Relaxed structures: P63mc MgTe(10-10) on Pnma YF3(101)

3 cells of MgTe(10-10) on 2 of YF3(101), with [0001] along [10-1]; the film is strained by +3.6% and +0.1% in the plane and −1.5% along its normal. The learned potential PET-MAD placed the film on the substrate, for up to three pairs of terminations. DFT then relaxed up to 6 Å on each side of the interface, with the rest of the substrate held and the rest of the film rigid, and the same atoms of each slab alone.

The interface (144 F, 30 Mg, 30 Te and 48 Y atoms), relaxed in r2SCAN+rVV10:
252
Lattice="0 7.7075 0 -13.67 0 0 0 0 53.76" pbc="T T F"
F -11.962 5.775 6.813
F -5.127 5.775 6.813
F -11.959 2.042 7.353
F -5.124 2.042 7.353
F -9.883 0.319 7.576
F -7.202 0.318 7.576
F -3.048 0.319 7.576
F -0.367 0.318 7.576
Y -11.961 4.046 8.15
Y -5.126 4.046 8.15
Y -11.962 7.634 8.246
Y -5.127 7.634 8.246
F -9.78 3.416 8.368
F -7.307 3.417 8.368
F -2.946 3.416 8.368
F -0.472 3.417 8.368
Y -8.544 1.412 8.922
Y -1.709 1.412 8.922
F -13.337 5.754 8.93
F -10.584 5.755 8.93
F -6.502 5.754 8.93
F -3.749 5.755 8.93
Y -8.544 4.994 9.545
Y -1.709 4.994 9.545
F -13.23 1.247 9.763
F -10.692 1.247 9.764
F -6.395 1.247 9.763
F -3.857 1.247 9.764
F -8.541 7.212 10.155
F -1.706 7.212 10.155
F -11.96 3.67 10.339
F -5.125 3.67 10.339
F -8.542 2.976 10.71
F -1.707 2.976 10.71
F -11.962 7.031 11.038
F -5.127 7.031 11.038
F -9.81 5.313 11.376
F -7.278 5.312 11.377
F -2.975 5.313 11.376
F -0.443 5.312 11.377
Y -11.962 1.484 11.637
Y -5.127 1.484 11.637
F -9.808 0.91 12.186
F -7.279 0.91 12.186
F -2.973 0.91 12.186
F -0.444 0.91 12.186
Y -11.962 5.082 12.152
Y -5.127 5.082 12.152
F -13.239 3.228 12.552
F -10.684 3.228 12.552
F -6.404 3.228 12.552
F -3.849 3.228 12.552
Y -8.544 6.762 12.623
Y -1.709 6.762 12.623
Y -8.544 2.603 13.072
Y -1.709 2.603 13.072
F -13.239 6.507 13.396
F -10.684 6.507 13.396
F -6.404 6.507 13.396
F -3.849 6.507 13.396
F -8.544 4.795 13.79
F -1.709 4.795 13.79
F -11.961 1.163 13.941
F -5.126 1.163 13.941
F -8.544 0.525 14.401
F -1.709 0.525 14.401
F -11.961 4.601 14.552
F -5.126 4.601 14.552
F -9.821 2.889 14.946
F -7.266 2.889 14.946
F -2.986 2.889 14.946
F -0.431 2.889 14.946
Y -11.961 6.794 15.27
Y -5.126 6.794 15.27
Y -11.961 2.634 15.719
Y -5.126 2.634 15.719
F -9.821 6.168 15.79
F -7.266 6.168 15.79
F -2.986 6.168 15.79
F -0.431 6.168 15.79
F -13.239 0.785 16.138
F -10.684 0.785 16.138
F -6.404 0.785 16.138
F -3.849 0.785 16.138
Y -8.544 4.319 16.209
Y -1.709 4.319 16.209
Y -8.544 0.159 16.658
Y -1.709 0.159 16.658
F -13.239 4.064 16.982
F -10.684 4.064 16.982
F -6.404 4.064 16.982
F -3.849 4.064 16.982
F -8.544 2.352 17.377
F -1.709 2.352 17.377
F -11.961 6.427 17.528
F -5.126 6.427 17.528
F -8.544 5.79 17.987
F -1.709 5.79 17.987
F -11.961 2.158 18.138
F -5.126 2.158 18.138
F -9.821 0.446 18.533
F -7.266 0.446 18.533
F -2.986 0.446 18.533
F -0.431 0.446 18.533
Y -11.961 4.35 18.856
Y -5.126 4.35 18.856
Y -11.961 0.191 19.305
Y -5.126 0.191 19.305
F -9.821 3.725 19.377
F -7.266 3.725 19.377
F -2.986 3.725 19.377
F -0.431 3.725 19.377
F -13.239 6.049 19.724
F -10.684 6.049 19.724
F -6.404 6.049 19.724
F -3.849 6.049 19.724
Y -8.544 1.875 19.796
Y -1.709 1.875 19.796
Y -8.544 5.423 20.245
Y -1.709 5.423 20.245
F -13.239 1.62 20.569
F -10.684 1.62 20.569
F -6.404 1.62 20.569
F -3.849 1.62 20.569
F -8.544 7.616 20.963
F -1.709 7.616 20.963
F -11.961 3.984 21.114
F -5.126 3.984 21.114
F -8.544 3.346 21.573
F -1.709 3.346 21.573
F -11.961 7.422 21.724
F -5.126 7.422 21.724
F -9.821 5.71 22.119
F -7.266 5.71 22.119
F -2.986 5.71 22.119
F -0.431 5.71 22.119
Y -11.961 1.907 22.443
Y -5.126 1.907 22.443
F -9.823 1.264 22.949
F -7.265 1.264 22.949
Y -11.968 5.454 22.904
Y -5.12 5.454 22.904
F -2.988 1.304 23.018
F -0.429 1.304 23.019
F -13.22 3.601 23.347
F -10.686 3.605 23.289
F -6.402 3.605 23.289
F -3.867 3.601 23.347
Y -8.544 7.124 23.36
Y -1.709 7.139 23.391
Y -8.544 2.966 23.8
Y -1.709 3.033 23.878
F -13.222 6.874 24.193
F -10.661 6.851 24.212
F -6.427 6.851 24.212
F -3.866 6.874 24.193
F -1.709 5.179 24.41
F -8.544 5.169 24.564
F -11.887 1.494 24.696
F -5.201 1.494 24.696
F -8.544 0.792 25.134
F -1.708 0.696 25.241
F -11.928 4.967 25.321
F -5.159 4.968 25.321
F -9.803 3.126 25.633
F -7.285 3.126 25.633
F -2.983 3.363 25.77
F -0.434 3.363 25.77
Y -11.971 7.149 26.053
Y -5.116 7.149 26.053
Y -11.961 3.001 26.436
Y -5.127 3.001 26.436
F -13.3 1.071 26.749
F -3.112 6.231 26.709
F -0.306 6.231 26.708
F -3.787 1.071 26.75
F -9.854 6.553 26.785
F -7.233 6.553 26.785
Y -8.544 4.629 26.949
F -10.746 1.152 27.072
F -6.342 1.152 27.072
Y -8.544 0.62 27.371
Y -1.709 4.404 27.355
Y -1.709 0.244 27.503
F -10.7 4.225 27.644
F -6.388 4.225 27.644
F -1.708 2.324 28.044
F -8.544 2.68 28.079
F -13.268 3.771 28.198
F -3.82 3.771 28.199
F -1.708 6.029 28.818
F -8.544 5.05 29.015
Te -13.015 0.262 29.847
Te -4.071 0.263 29.847
Mg -8.543 3.38 30.024
Mg -13.115 3.045 30.063
Mg -3.971 3.046 30.063
Te -8.543 0.422 30.368
Mg -1.708 6.792 30.972
Te -1.708 3.984 31.344
Te -10.904 4.093 31.334
Te -6.183 4.093 31.334
Mg -10.867 6.902 31.316
Mg -6.219 6.902 31.316
Te -1.708 0.04 33.734
Te -10.836 0.154 33.926
Te -6.25 0.154 33.926
Mg -1.708 2.86 33.941
Mg -10.829 2.977 33.897
Mg -6.258 2.977 33.897
Te -13.1 3.977 35.16
Te -8.543 3.977 35.16
Te -3.987 3.977 35.16
Mg -13.1 6.816 35.152
Mg -8.543 6.816 35.152
Mg -3.986 6.816 35.152
Te -13.1 0.124 37.757
Te -8.543 0.124 37.757
Te -3.986 0.124 37.757
Mg -13.1 2.962 37.765
Mg -8.543 2.962 37.765
Mg -3.987 2.962 37.765
Te -10.822 3.977 39.045
Te -6.265 3.977 39.045
Te -1.708 3.977 39.045
Mg -10.821 6.816 39.036
Mg -6.265 6.816 39.036
Mg -1.708 6.816 39.036
Te -10.821 0.124 41.642
Te -6.264 0.124 41.642
Te -1.708 0.124 41.642
Mg -10.822 2.962 41.65
Mg -6.265 2.962 41.65
Mg -1.708 2.962 41.65
Te -13.1 3.956 42.94
Te -8.544 3.956 42.94
Te -3.987 3.956 42.94
Mg -13.102 6.786 42.869
Mg -8.545 6.786 42.869
Mg -3.988 6.786 42.869
Te -13.099 0.03 45.528
Te -8.542 0.03 45.528
Te -3.985 0.03 45.528
Mg -13.102 2.96 45.609
Mg -8.545 2.96 45.609
Mg -3.989 2.96 45.609
Mg -10.821 6.283 46.159
Mg -6.264 6.283 46.159
Mg -1.707 6.283 46.159
Te -10.824 3.74 46.983
Te -6.268 3.74 46.983
Te -1.711 3.74 46.983

The strained slab of P63mc MgTe(10-10) alone (30 Mg and 30 Te atoms), relaxed in r2SCAN+rVV10:
60
Lattice="0 7.7075 0 -13.67 0 0 0 0 30.24" pbc="T T F"
Te -13.102 7.579 6.539
Te -8.545 7.577 6.534
Te -3.989 7.576 6.538
Mg -13.098 2.409 7.38
Mg -8.544 2.409 7.38
Mg -3.985 2.408 7.378
Mg -10.823 6.794 7.906
Mg -6.267 6.793 7.905
Mg -1.709 6.793 7.905
Te -10.82 3.866 8.001
Te -6.263 3.865 7.999
Te -1.706 3.865 8
Te -10.822 0.075 10.583
Te -6.265 0.074 10.582
Te -1.708 0.075 10.582
Mg -10.823 2.907 10.652
Mg -6.267 2.907 10.652
Mg -1.711 2.907 10.653
Te -13.1 3.959 11.883
Te -8.543 3.959 11.883
Te -3.987 3.959 11.883
Mg -13.1 6.798 11.875
Mg -8.543 6.798 11.875
Mg -3.986 6.798 11.875
Te -13.1 0.106 14.48
Te -8.543 0.106 14.48
Te -3.986 0.106 14.48
Mg -13.1 2.944 14.488
Mg -8.544 2.944 14.488
Mg -3.987 2.944 14.488
Te -10.822 3.959 15.768
Te -6.265 3.959 15.768
Te -1.708 3.959 15.768
Mg -10.821 6.798 15.759
Mg -6.265 6.798 15.759
Mg -1.708 6.798 15.759
Te -10.821 0.106 18.365
Te -6.265 0.106 18.365
Te -1.708 0.106 18.365
Mg -10.822 2.944 18.373
Mg -6.265 2.944 18.373
Mg -1.709 2.944 18.373
Mg -13.102 6.768 19.592
Mg -8.545 6.768 19.592
Mg -3.988 6.768 19.592
Te -13.101 3.938 19.663
Te -8.544 3.938 19.663
Te -3.987 3.938 19.663
Te -13.099 0.012 22.251
Te -8.542 0.012 22.251
Te -3.985 0.012 22.251
Mg -13.102 2.941 22.332
Mg -8.545 2.941 22.332
Mg -3.989 2.941 22.332
Mg -10.821 6.265 22.882
Mg -6.264 6.265 22.882
Mg -1.708 6.265 22.882
Te -10.825 3.722 23.706
Te -6.268 3.722 23.706
Te -1.711 3.722 23.706
